Relaxed structures from a DFT study of Pd on W's site in free-standing monolayer 2H-WSe2

They can include metastable forms and reference structures, such as a clean host or a free molecule. Learned potentials proposed many of the starting structures, and made any amorphous part.

A slab (PdSe72W35, charge -1, net moment 1 μB), relaxed in HSE06:
108
Lattice="19.7233 0 0 -9.8616 17.0809 0 0 0 19" pbc="T T F"
Se -0.019 2.039 7.701
Se 3.288 1.873 7.848
Se 6.577 1.888 7.849
Se 9.853 1.898 7.846
Se 13.122 1.894 7.846
Se 16.375 1.908 7.807
Se 4.934 4.748 7.836
Se 8.214 4.748 7.849
Se -1.67 4.784 7.799
Se 1.656 4.795 7.792
Se 11.492 4.752 7.845
Se 14.771 4.767 7.833
Se -3.293 7.608 7.834
Se -0.002 7.613 7.827
Se 3.292 7.607 7.84
Se -1.637 10.442 7.848
Se 1.648 10.444 7.848
Se -4.875 16.088 7.848
Se 1.639 16.126 7.848
Se 4.905 16.112 7.849
Se 6.578 7.602 7.855
Se 9.857 7.605 7.863
Se 13.138 7.607 7.853
Se -4.923 10.434 7.863
Se 4.933 10.443 7.865
Se 8.226 10.458 7.885
Se 11.498 10.457 7.885
Se -6.538 13.259 7.882
Se -3.268 13.271 7.868
Se 0.007 13.28 7.852
Se 3.287 13.284 7.869
Se 6.561 13.281 7.877
Se -1.627 16.122 7.852
Se 9.867 13.332 7.963
Se -8.152 16.124 7.995
Se 8.214 16.189 8.022
W 1.617 2.894 9.418
W 18.009 2.868 9.419
W 9.866 0 9.511
W 16.307 0.069 9.537
W 8.213 2.846 9.508
W 4.93 2.852 9.497
W 11.489 2.853 9.506
W 14.769 2.867 9.491
W -3.294 5.717 9.488
W 0 5.705 9.464
W 3.286 5.707 9.491
W 6.57 5.698 9.507
W 9.855 5.697 9.512
W 13.134 5.705 9.504
W -4.926 8.536 9.514
W -1.644 8.542 9.501
W 1.642 8.545 9.501
W 4.928 8.539 9.515
W 8.213 8.545 9.528
W 11.503 8.547 9.528
W -6.551 11.366 9.544
W -3.27 11.373 9.524
W 0.006 11.383 9.514
W 3.28 11.382 9.523
W 6.563 11.383 9.543
W -4.894 14.208 9.547
W -1.624 14.227 9.521
W 1.636 14.234 9.519
W 4.92 14.225 9.543
W -3.262 17.066 9.519
W 3.27 17.07 9.514
W 9.863 11.387 9.564
W -8.093 14.187 9.605
W 8.114 14.217 9.598
W -6.422 17.063 9.554
Pd 9.907 16.445 9.732
Se -0.021 1.791 10.97
Se 3.243 1.931 11.13
Se -1.642 4.73 11.118
Se 1.626 4.739 11.128
Se 6.568 1.903 11.167
Se 9.856 1.902 11.17
Se 13.136 1.91 11.161
Se 16.42 1.964 11.155
Se 4.92 4.746 11.16
Se 8.21 4.744 11.168
Se 11.499 4.748 11.169
Se 14.785 4.762 11.155
Se -3.278 7.584 11.168
Se -0.002 7.577 11.151
Se 3.276 7.585 11.165
Se 6.566 7.585 11.178
Se 9.857 7.586 11.181
Se 13.151 7.588 11.177
Se -4.902 10.41 11.191
Se -1.627 10.422 11.177
Se 1.639 10.425 11.178
Se 4.913 10.421 11.188
Se 8.209 10.429 11.204
Se 11.514 10.426 11.206
Se -6.485 13.215 11.246
Se 6.51 13.242 11.243
Se -3.243 13.262 11.193
Se 0.009 13.275 11.183
Se 3.265 13.277 11.187
Se 9.863 13.288 11.224
Se -4.838 16.103 11.233
Se -1.618 16.129 11.18
Se 1.634 16.134 11.18
Se 4.878 16.133 11.216
Se -8.003 16.045 11.299
Se 8.06 16.107 11.261

A slab (PdSe72W35, charge -2), relaxed in r2SCAN+rVV10:
108
Lattice="19.7951 0 0 -9.8975 17.143 0 0 0 19" pbc="T T F"
Se 8.159 16.139 7.688
Se 13.177 1.907 7.832
Se 16.478 1.945 7.818
Se -1.638 4.806 7.842
Se 11.539 4.762 7.843
Se 14.847 4.78 7.847
Se -3.296 7.629 7.849
Se 9.894 7.611 7.843
Se 13.198 7.619 7.842
Se -4.938 10.474 7.849
Se -1.646 10.478 7.849
Se 1.644 10.473 7.843
Se 4.939 10.466 7.831
Se 8.24 10.457 7.832
Se 11.563 10.467 7.847
Se -6.554 13.321 7.842
Se -0.005 13.33 7.843
Se 3.286 13.326 7.822
Se 6.585 13.309 7.787
Se 9.923 13.296 7.817
Se 1.637 16.187 7.832
Se 4.921 16.19 7.787
Se 6.567 1.897 7.89
Se 9.877 1.902 7.851
Se 4.927 4.739 7.89
Se 1.641 4.775 7.885
Se 8.231 4.752 7.862
Se 0 7.625 7.871
Se 3.293 7.616 7.863
Se 6.586 7.602 7.851
Se -3.294 13.33 7.871
Se -4.942 16.177 7.885
Se -1.655 16.186 7.863
Se -0.061 1.897 8.036
Se 3.246 1.874 7.975
Se -8.288 16.142 8.037
W 16.458 0.031 9.415
W 8.258 14.236 9.416
W 8.239 2.849 9.529
W 11.533 2.856 9.504
W 14.829 2.858 9.494
W -3.285 5.736 9.517
W 3.292 5.733 9.548
W 6.587 5.71 9.529
W 9.892 5.711 9.511
W 13.19 5.719 9.506
W -4.949 8.571 9.51
W -1.655 8.586 9.521
W 1.65 8.587 9.524
W 4.946 8.577 9.513
W 8.24 8.56 9.504
W 11.548 8.563 9.506
W -6.573 11.429 9.517
W -3.29 11.417 9.521
W 0.003 11.431 9.512
W 3.296 11.428 9.497
W 6.582 11.427 9.486
W 9.89 11.412 9.494
W -1.636 14.278 9.524
W 1.648 14.284 9.497
W 4.95 14.286 9.457
W -3.287 17.127 9.549
W 0.004 17.138 9.513
W 3.289 17.129 9.486
W 4.939 2.851 9.574
W 1.616 2.97 9.622
W 18.018 2.975 9.552
W -0.002 5.736 9.552
W 11.584 14.116 9.552
W -4.931 14.273 9.552
W -6.518 17.057 9.621
Pd 0.571 0.331 9.776
Se 8.401 16.278 10.936
Se 3.318 13.344 11.146
Se 6.614 13.359 11.12
Se 4.979 16.19 11.12
Se 3.292 1.9 11.244
Se 6.609 1.898 11.212
Se 9.902 1.899 11.179
Se 13.185 1.895 11.156
Se 16.445 1.871 11.157
Se -1.675 4.829 11.243
Se 4.948 4.774 11.212
Se 8.249 4.762 11.184
Se 11.545 4.758 11.169
Se 14.837 4.762 11.165
Se -3.308 7.633 11.182
Se 6.596 7.626 11.179
Se 9.894 7.619 11.169
Se 13.193 7.616 11.172
Se -0.005 7.655 11.193
Se 3.305 7.652 11.193
Se -4.941 10.462 11.182
Se -1.64 10.482 11.186
Se 1.658 10.495 11.178
Se 4.951 10.493 11.166
Se 8.234 10.471 11.156
Se 11.543 10.467 11.165
Se -6.554 13.278 11.242
Se -3.271 13.311 11.194
Se 0.02 13.331 11.178
Se 9.843 13.305 11.157
Se -1.618 16.179 11.193
Se 1.666 16.183 11.166
Se -0.061 2.103 11.312
Se 1.655 4.856 11.259
Se -8.109 16.038 11.31
Se -4.865 16.148 11.259

A slab (PdSe72W35, charge -2, net moment 2 μB), relaxed in r2SCAN+rVV10:
108
Lattice="19.7951 0 0 -9.8975 17.143 0 0 0 19" pbc="T T F"
Se 8.132 16.105 7.722
Se 9.896 1.903 7.844
Se 13.206 1.901 7.831
Se -1.636 4.84 7.823
Se 11.555 4.756 7.843
Se 14.864 4.758 7.842
Se -3.298 7.636 7.845
Se 6.595 7.609 7.845
Se 9.901 7.609 7.838
Se 13.204 7.612 7.837
Se -4.945 10.478 7.839
Se -1.652 10.485 7.839
Se 1.639 10.48 7.837
Se 4.934 10.464 7.825
Se 8.24 10.457 7.829
Se 11.559 10.463 7.839
Se -6.57 13.326 7.832
Se -0.012 13.331 7.835
Se 3.273 13.315 7.818
Se 6.564 13.291 7.796
Se 9.912 13.296 7.811
Se 1.628 16.183 7.831
Se 4.879 16.16 7.777
Se 3.28 1.9 7.93
Se 6.589 1.904 7.871
Se 16.551 1.888 7.872
Se 1.657 4.816 7.862
Se 4.943 4.757 7.871
Se 8.245 4.755 7.853
Se 0.003 7.646 7.857
Se 3.3 7.632 7.851
Se -3.298 13.333 7.856
Se -4.933 16.182 7.857
Se -1.654 16.189 7.851
Se -0.017 1.987 7.952
Se -8.271 16.155 7.971
W 8.239 14.213 9.431
W 6.533 17.038 9.438
W 11.556 2.848 9.501
W 14.855 2.846 9.496
W 4.956 2.864 9.547
W 8.256 2.852 9.519
W -1.671 3.026 9.544
W -3.289 5.737 9.512
W 6.599 5.715 9.519
W 9.903 5.71 9.506
W 13.21 5.71 9.503
W 0 5.761 9.536
W 3.303 5.752 9.533
W -4.951 8.577 9.504
W -1.652 8.595 9.513
W 1.653 8.595 9.515
W 4.949 8.58 9.508
W 8.249 8.561 9.5
W 11.554 8.558 9.501
W -6.582 11.431 9.506
W -3.296 11.423 9.51
W -0.005 11.435 9.506
W 3.291 11.423 9.495
W 6.572 11.411 9.486
W 9.891 11.411 9.489
W 11.566 14.152 9.527
W -4.938 14.281 9.53
W -1.642 14.283 9.513
W 1.639 14.276 9.495
W 4.921 14.276 9.465
W -3.288 17.131 9.53
W -0.001 17.14 9.507
W 3.282 17.126 9.488
W 1.667 2.999 9.581
W -6.512 17.087 9.575
Pd 0.58 0.381 9.673
Se 8.294 16.205 10.991
Se 16.524 1.838 11.114
Se 6.59 13.333 11.128
Se 3.31 1.911 11.208
Se 6.615 1.903 11.194
Se 9.913 1.9 11.173
Se 13.211 1.891 11.159
Se 14.855 4.747 11.165
Se 4.957 4.779 11.196
Se 8.258 4.762 11.176
Se 11.559 4.754 11.163
Se -1.661 4.863 11.24
Se 1.666 4.868 11.237
Se -3.308 7.642 11.173
Se 6.603 7.626 11.172
Se 9.902 7.616 11.165
Se 13.2 7.612 11.167
Se 0 7.669 11.186
Se 3.309 7.657 11.186
Se -4.949 10.472 11.173
Se -1.649 10.489 11.18
Se 1.649 10.496 11.174
Se 4.944 10.485 11.167
Se 8.237 10.469 11.154
Se 11.544 10.467 11.159
Se -6.571 13.298 11.212
Se -3.284 13.321 11.179
Se 0.006 13.333 11.174
Se 3.297 13.329 11.151
Se 9.854 13.306 11.153
Se -8.157 16.084 11.249
Se -4.887 16.161 11.231
Se -1.631 16.183 11.183
Se 1.65 16.18 11.162
Se 4.924 16.159 11.153
Se -0.018 2.112 11.278

A slab (PdSe72W35, charge -2, net moment 4 μB), relaxed in r2SCAN+rVV10:
108
Lattice="19.7951 0 0 -9.8975 17.143 0 0 0 19" pbc="T T F"
Se 8.088 16.099 7.664
Se 9.887 1.905 7.839
Se 13.196 1.904 7.818
Se 16.543 1.912 7.839
Se -1.641 4.825 7.83
Se 8.239 4.756 7.848
Se 11.545 4.761 7.831
Se 14.854 4.766 7.824
Se -3.295 7.635 7.83
Se 0.007 7.632 7.848
Se 3.296 7.617 7.846
Se 6.593 7.609 7.84
Se 9.896 7.617 7.83
Se 13.198 7.619 7.825
Se -4.933 10.472 7.83
Se -1.645 10.479 7.831
Se 1.641 10.471 7.829
Se 4.932 10.457 7.82
Se 8.248 10.475 7.818
Se 11.555 10.479 7.825
Se -6.541 13.31 7.834
Se -3.285 13.332 7.848
Se -0.009 13.328 7.829
Se 3.266 13.314 7.808
Se 6.538 13.281 7.761
Se 9.928 13.367 7.836
Se -1.653 16.188 7.846
Se 1.624 16.185 7.821
Se 4.87 16.162 7.758
Se 3.266 1.885 7.941
Se 6.579 1.903 7.873
Se -0.029 1.969 7.925
Se 4.937 4.746 7.873
Se 1.653 4.772 7.881
Se -8.202 16.132 7.92
Se -4.937 16.188 7.88
W 8.159 14.248 9.403
W 4.922 14.271 9.448
W 6.517 17.077 9.402
W 8.25 2.855 9.516
W 11.55 2.853 9.491
W 14.849 2.854 9.477
W -1.655 2.985 9.53
W -3.302 5.743 9.498
W 3.303 5.741 9.533
W 6.597 5.716 9.516
W 9.899 5.715 9.498
W 13.201 5.715 9.489
W -0.004 5.751 9.531
W -4.948 8.572 9.493
W -1.649 8.587 9.503
W 1.653 8.586 9.509
W 4.946 8.573 9.502
W 8.247 8.575 9.491
W 11.55 8.573 9.489
W -6.575 11.41 9.498
W -3.286 11.421 9.503
W 0.001 11.429 9.499
W 3.289 11.422 9.486
W 6.576 11.417 9.475
W 9.897 11.433 9.478
W -8.147 14.219 9.529
W -4.918 14.265 9.531
W -1.635 14.28 9.509
W 1.639 14.279 9.487
W -3.274 17.133 9.533
W 0 17.14 9.502
W 3.279 17.128 9.475
W 1.64 2.932 9.596
W 4.947 2.856 9.555
W -6.537 17.095 9.596
Pd 0.492 0.277 9.77
Se 8.307 16.226 10.95
Se 16.512 1.85 11.1
Se 13.208 1.895 11.143
Se 8.245 10.49 11.143
Se 3.298 13.332 11.14
Se 6.573 13.335 11.127
Se 9.859 13.372 11.104
Se 4.935 16.166 11.13
Se 3.303 1.906 11.229
Se 6.615 1.903 11.197
Se 9.912 1.904 11.166
Se -1.675 4.847 11.209
Se 1.659 4.842 11.223
Se 4.955 4.777 11.197
Se 8.257 4.767 11.172
Se 11.554 4.76 11.153
Se 14.846 4.751 11.151
Se -3.307 7.637 11.164
Se 3.305 7.649 11.183
Se 6.605 7.631 11.166
Se 9.899 7.625 11.154
Se 13.195 7.617 11.154
Se -0.001 7.657 11.181
Se -4.937 10.461 11.165
Se -1.642 10.481 11.171
Se 1.652 10.49 11.167
Se 4.945 10.483 11.155
Se 11.538 10.48 11.151
Se -6.54 13.27 11.206
Se -3.267 13.313 11.181
Se 0.013 13.328 11.167
Se -4.873 16.158 11.224
Se -1.621 16.18 11.183
Se 1.654 16.183 11.155
Se -0.046 2.138 11.333
Se -8.066 16.033 11.336

A slab (PdSe72W35, charge -2, net moment 2 μB), relaxed in HSE06:
108
Lattice="19.7233 0 0 -9.8616 17.0809 0 0 0 19" pbc="T T F"
Se 8.108 16.048 7.748
Se 9.861 1.896 7.846
Se 13.159 1.893 7.835
Se 11.514 4.738 7.845
Se 14.811 4.739 7.845
Se -1.631 4.831 7.819
Se -3.287 7.612 7.846
Se 6.571 7.582 7.847
Se 9.865 7.58 7.84
Se 13.156 7.583 7.839
Se -4.927 10.439 7.839
Se -1.646 10.45 7.84
Se 1.634 10.446 7.839
Se 4.917 10.429 7.829
Se 8.208 10.416 7.834
Se 11.517 10.422 7.842
Se 6.545 13.246 7.809
Se 9.87 13.239 7.814
Se -6.551 13.276 7.834
Se -0.01 13.285 7.837
Se 3.263 13.269 7.825
Se -1.646 16.131 7.85
Se 1.624 16.125 7.835
Se 4.862 16.099 7.785
Se 3.269 1.893 7.925
Se 6.566 1.898 7.868
Se 16.494 1.873 7.884
Se -0.014 1.993 7.942
Se 4.925 4.742 7.868
Se 8.216 4.738 7.853
Se 1.652 4.811 7.854
Se 0.003 7.625 7.855
Se 3.29 7.61 7.85
Se -3.286 13.285 7.854
Se -4.911 16.122 7.851
Se -8.239 16.096 7.961
W 8.218 14.152 9.443
W 8.226 2.842 9.515
W 11.513 2.837 9.501
W 14.801 2.836 9.497
W 4.939 2.854 9.539
W -1.66 3.027 9.538
W -3.278 5.722 9.51
W 0.001 5.748 9.529
W 3.292 5.735 9.526
W 6.575 5.694 9.515
W 9.868 5.688 9.504
W 13.162 5.688 9.502
W -4.933 8.547 9.502
W 8.219 8.526 9.499
W 11.512 8.524 9.5
W -1.646 8.567 9.509
W 1.648 8.568 9.512
W 4.932 8.55 9.506
W -6.557 11.385 9.503
W -3.285 11.383 9.507
W -0.005 11.396 9.504
W 3.279 11.382 9.496
W 6.548 11.368 9.489
W 9.855 11.363 9.49
W 11.512 14.099 9.521
W -4.919 14.231 9.523
W -1.638 14.232 9.509
W 1.632 14.225 9.496
W 4.901 14.225 9.473
W 6.502 16.965 9.452
W -3.275 17.069 9.524
W -0.002 17.078 9.505
W 3.269 17.064 9.49
Pd 0.571 0.381 9.647
W 1.663 3.001 9.568
W -6.488 17.021 9.561
Se 8.244 16.135 11.013
Se 16.469 1.832 11.107
Se 6.566 13.281 11.13
Se 3.295 1.902 11.19
Se 6.589 1.896 11.184
Se 9.875 1.894 11.168
Se 13.163 1.884 11.156
Se 8.227 4.744 11.169
Se 11.517 4.736 11.159
Se 14.804 4.731 11.16
Se 4.937 4.761 11.186
Se -1.652 4.853 11.232
Se 1.66 4.856 11.227
Se -3.295 7.617 11.168
Se 0 7.645 11.179
Se 3.296 7.631 11.179
Se 6.578 7.596 11.167
Se 9.866 7.586 11.161
Se 13.153 7.583 11.163
Se -4.93 10.435 11.168
Se 4.925 10.446 11.165
Se 8.207 10.426 11.152
Se 11.505 10.425 11.154
Se -1.644 10.454 11.173
Se 1.642 10.459 11.169
Se 9.822 13.247 11.154
Se -6.552 13.252 11.198
Se -3.276 13.275 11.172
Se 0.003 13.286 11.169
Se 3.282 13.28 11.151
Se -8.139 16.03 11.22
Se -4.872 16.104 11.219
Se -1.627 16.126 11.175
Se 1.64 16.123 11.159
Se 4.897 16.098 11.161
Se -0.015 2.104 11.252

A slab (PdSe72W35, charge -2), relaxed in HSE06:
108
Lattice="19.7233 0 0 -9.8616 17.0809 0 0 0 19" pbc="T T F"
Se 8.136 16.085 7.702
Se 13.129 1.902 7.839
Se 16.414 1.943 7.825
Se 11.497 4.747 7.848
Se -1.633 4.792 7.849
Se 9.859 7.585 7.848
Se 13.151 7.593 7.846
Se 1.642 10.44 7.848
Se 4.925 10.433 7.838
Se 8.21 10.42 7.839
Se 9.889 13.244 7.824
Se -6.529 13.272 7.849
Se 0 13.285 7.848
Se 3.281 13.282 7.83
Se 6.567 13.266 7.798
Se 1.635 16.131 7.838
Se 4.91 16.136 7.798
Se 6.544 1.892 7.892
Se 9.843 1.897 7.855
Se 4.91 4.723 7.892
Se 8.202 4.736 7.866
Se 1.637 4.764 7.886
Se 14.793 4.767 7.852
Se -3.282 7.606 7.851
Se 0.002 7.602 7.873
Se 3.284 7.593 7.867
Se 6.563 7.577 7.855
Se -4.916 10.436 7.851
Se -1.636 10.444 7.853
Se 11.524 10.429 7.852
Se -3.278 13.284 7.873
Se -4.918 16.118 7.886
Se -1.645 16.13 7.867
Se -0.06 1.888 8.045
Se 3.233 1.867 7.979
Se -8.258 16.086 8.045
W 16.4 0.042 9.424
W 8.236 14.183 9.424
W 8.21 2.84 9.53
W 11.491 2.848 9.506
W 14.772 2.854 9.497
W -3.276 5.724 9.518
W 3.282 5.716 9.547
W 6.564 5.691 9.53
W 9.857 5.692 9.512
W 13.142 5.701 9.507
W -4.928 8.543 9.511
W 4.931 8.549 9.515
W 8.211 8.528 9.506
W 11.507 8.532 9.507
W -1.647 8.558 9.52
W 1.646 8.559 9.524
W -6.544 11.383 9.518
W -3.274 11.377 9.52
W 0.007 11.392 9.513
W 3.288 11.389 9.5
W 6.56 11.387 9.49
W 9.856 11.367 9.497
W -1.627 14.228 9.524
W 1.645 14.235 9.5
W 4.938 14.239 9.464
W -3.271 17.067 9.548
W 0.007 17.078 9.515
W 3.279 17.07 9.49
W 4.922 2.842 9.572
W 1.607 2.966 9.619
W 17.951 2.965 9.553
W 0.001 5.721 9.551
W 11.542 14.065 9.553
W -4.907 14.223 9.551
W -6.491 16.991 9.619
Pd 0.567 0.328 9.776
Se 8.37 16.22 10.95
Se 3.31 13.299 11.146
Se 6.595 13.313 11.123
Se 4.964 16.137 11.123
Se 3.278 1.893 11.236
Se 6.585 1.892 11.207
Se 9.866 1.895 11.177
Se 13.136 1.892 11.155
Se 16.38 1.871 11.157
Se 8.219 4.746 11.181
Se 11.503 4.744 11.168
Se -1.67 4.818 11.236
Se 4.93 4.758 11.207
Se 14.784 4.751 11.163
Se -3.293 7.61 11.179
Se -0.003 7.631 11.19
Se 3.295 7.627 11.19
Se 6.573 7.598 11.177
Se 9.859 7.592 11.168
Se 13.147 7.591 11.169
Se -4.918 10.425 11.179
Se -1.631 10.447 11.182
Se 8.206 10.432 11.155
Se 11.505 10.429 11.163
Se 1.655 10.459 11.176
Se 4.935 10.457 11.166
Se -6.525 13.228 11.236
Se -3.256 13.264 11.19
Se 0.023 13.286 11.176
Se 9.81 13.251 11.157
Se -1.61 16.122 11.19
Se 1.661 16.128 11.166
Se -0.064 2.098 11.298
Se 1.651 4.844 11.254
Se -8.078 15.977 11.298
Se -4.843 16.09 11.254

A slab (PdSe72W35, charge +2), relaxed in HSE06:
108
Lattice="19.7233 0 0 -9.8616 17.0809 0 0 0 19" pbc="T T F"
Se -0.001 2.168 7.681
Se -1.672 4.857 7.802
Se 1.671 4.857 7.802
Se 3.273 1.861 7.866
Se 6.575 1.889 7.876
Se 9.861 1.895 7.875
Se 13.147 1.889 7.876
Se 16.449 1.861 7.865
Se 4.939 4.746 7.861
Se 8.22 4.74 7.879
Se 11.501 4.74 7.879
Se 14.782 4.747 7.861
Se -3.302 7.622 7.871
Se -0.001 7.644 7.856
Se 3.301 7.622 7.871
Se 6.583 7.593 7.884
Se 9.861 7.588 7.893
Se 13.139 7.593 7.884
Se -4.936 10.438 7.899
Se 4.934 10.438 7.898
Se 8.224 10.434 7.916
Se 11.498 10.434 7.916
Se -1.647 10.456 7.883
Se 1.645 10.456 7.883
Se -6.561 13.259 7.919
Se -3.284 13.278 7.905
Se -0.001 13.288 7.889
Se 3.282 13.278 7.904
Se 6.56 13.259 7.918
Se -4.901 16.092 7.891
Se -1.641 16.128 7.892
Se 1.639 16.128 7.892
Se 4.899 16.091 7.891
Se 9.861 13.287 7.979
Se -8.201 16.115 8.018
Se 8.199 16.115 8.017
W -1.63 2.962 9.423
W 1.629 2.963 9.425
W 9.861 0.008 9.549
W 4.922 2.848 9.523
W 8.217 2.839 9.541
W 11.505 2.839 9.541
W 14.8 2.848 9.523
W -3.298 5.714 9.52
W -0.001 5.729 9.491
W 3.297 5.713 9.52
W 6.571 5.689 9.539
W 9.861 5.685 9.546
W 13.151 5.689 9.539
W -1.648 8.556 9.537
W 1.646 8.556 9.536
W 6.573 -0.001 9.555
W 13.148 -0.001 9.555
W 4.938 8.536 9.551
W 8.217 8.526 9.563
W 11.505 8.526 9.563
W 14.784 8.536 9.551
W -3.285 11.38 9.562
W -0.001 11.392 9.553
W 3.283 11.38 9.562
W 6.568 11.365 9.581
W 9.861 11.361 9.598
W 13.154 11.365 9.581
W -8.147 14.175 9.637
W -4.92 14.216 9.583
W -1.637 14.233 9.56
W 1.635 14.232 9.56
W 4.918 14.216 9.582
W 8.146 14.176 9.636
W -6.493 17.038 9.583
W 6.491 17.037 9.582
Pd 9.86 16.608 9.781
Se -0.001 1.902 11.004
Se 16.496 1.921 11.15
Se 3.226 1.921 11.151
Se 6.56 1.91 11.203
Se 9.861 1.903 11.212
Se 13.161 1.91 11.202
Se 4.921 4.74 11.193
Se 8.214 4.737 11.204
Se 11.508 4.737 11.204
Se 14.801 4.74 11.192
Se -1.636 4.778 11.163
Se 1.635 4.779 11.163
Se -3.285 7.592 11.202
Se -0.001 7.598 11.187
Se 3.284 7.592 11.202
Se 6.57 7.572 11.218
Se 9.861 7.569 11.222
Se 13.152 7.572 11.218
Se -4.916 10.412 11.231
Se -1.637 10.432 11.218
Se 1.636 10.432 11.218
Se 4.914 10.412 11.231
Se 8.209 10.403 11.246
Se 11.513 10.403 11.246
Se -3.263 13.27 11.233
Se -0.001 13.282 11.226
Se 3.261 13.27 11.232
Se -1.634 16.138 11.217
Se 1.633 16.138 11.217
Se -6.513 13.22 11.28
Se 6.512 13.22 11.28
Se 9.861 13.244 11.276
Se -8.071 16.043 11.319
Se 8.068 16.043 11.319
Se -4.872 16.112 11.259
Se 4.87 16.112 11.258

A slab (PdSe72W35, charge +1, net moment 1 μB), relaxed in HSE06:
108
Lattice="19.7233 0 0 -9.8616 17.0809 0 0 0 19" pbc="T T F"
Se -0.029 2.121 7.675
Se 9.85 1.897 7.85
Se 13.126 1.895 7.849
Se 16.398 1.897 7.825
Se 4.927 4.739 7.839
Se -1.678 4.834 7.789
Se 1.658 4.83 7.791
Se 14.77 4.763 7.835
Se -3.299 7.619 7.841
Se -0.001 7.633 7.831
Se 3.296 7.615 7.846
Se 3.258 1.846 7.855
Se 6.563 1.887 7.853
Se 8.209 4.741 7.854
Se 11.49 4.747 7.85
Se 6.576 7.593 7.858
Se 9.854 7.594 7.866
Se 13.135 7.599 7.858
Se -4.926 10.431 7.87
Se -1.638 10.449 7.856
Se 4.939 10.445 7.871
Se 8.226 10.444 7.889
Se 11.498 10.439 7.888
Se 1.651 10.453 7.855
Se -6.539 13.243 7.891
Se -3.269 13.27 7.874
Se 0.009 13.286 7.861
Se 3.294 13.287 7.876
Se 6.576 13.282 7.886
Se -4.886 16.083 7.872
Se -1.634 16.125 7.862
Se 1.642 16.13 7.859
Se 4.915 16.11 7.857
Se 9.871 13.301 7.956
Se -8.146 16.073 7.97
Se 8.248 16.177 8.013
W -1.689 2.931 9.413
W 1.586 2.925 9.409
W 9.864 0.005 9.52
W 13.143 0 9.523
W 16.341 0.026 9.546
W 4.908 2.841 9.501
W 8.205 2.84 9.515
W 11.489 2.848 9.513
W 14.772 2.865 9.496
W -3.304 5.722 9.495
W -0.005 5.723 9.469
W 3.29 5.708 9.497
W 6.562 5.688 9.513
W 9.851 5.689 9.519
W 13.136 5.697 9.511
W -1.646 8.549 9.509
W 4.934 8.54 9.522
W 8.211 8.533 9.534
W 11.5 8.533 9.535
W 14.79 8.534 9.523
W 1.644 8.553 9.509
W -3.275 11.375 9.533
W 0.007 11.39 9.523
W 3.288 11.385 9.531
W 6.573 11.382 9.55
W -1.627 14.228 9.53
W 1.643 14.238 9.528
W 4.932 14.23 9.549
W -3.275 17.075 9.528
W 9.865 11.37 9.569
W 13.165 11.355 9.553
W -8.115 14.165 9.613
W -4.898 14.2 9.556
W 8.153 14.207 9.601
W -6.489 17.018 9.562
Pd 9.957 16.555 9.745
Se -0.031 1.859 10.98
Se 3.213 1.905 11.126
Se 16.441 1.952 11.142
Se -1.647 4.767 11.136
Se 1.626 4.76 11.134
Se 6.552 1.906 11.176
Se 9.852 1.903 11.181
Se 13.14 1.912 11.172
Se 4.911 4.736 11.168
Se 8.204 4.738 11.176
Se 11.496 4.742 11.177
Se 14.785 4.756 11.165
Se -3.284 7.592 11.177
Se -0.001 7.592 11.161
Se 3.281 7.591 11.173
Se 6.564 7.575 11.187
Se 9.854 7.575 11.192
Se 13.147 7.578 11.187
Se -4.906 10.406 11.202
Se -1.628 10.428 11.188
Se 1.643 10.433 11.187
Se 4.92 10.423 11.198
Se 8.209 10.415 11.213
Se 11.513 10.408 11.217
Se 6.528 13.246 11.245
Se -3.245 13.261 11.206
Se 0.011 13.281 11.193
Se 3.275 13.28 11.196
Se 9.864 13.259 11.24
Se -4.851 16.101 11.227
Se -1.624 16.133 11.189
Se 1.638 16.139 11.187
Se 4.888 16.13 11.224
Se -6.489 13.2 11.254
Se -8.012 16.004 11.325
Se 8.108 16.101 11.26
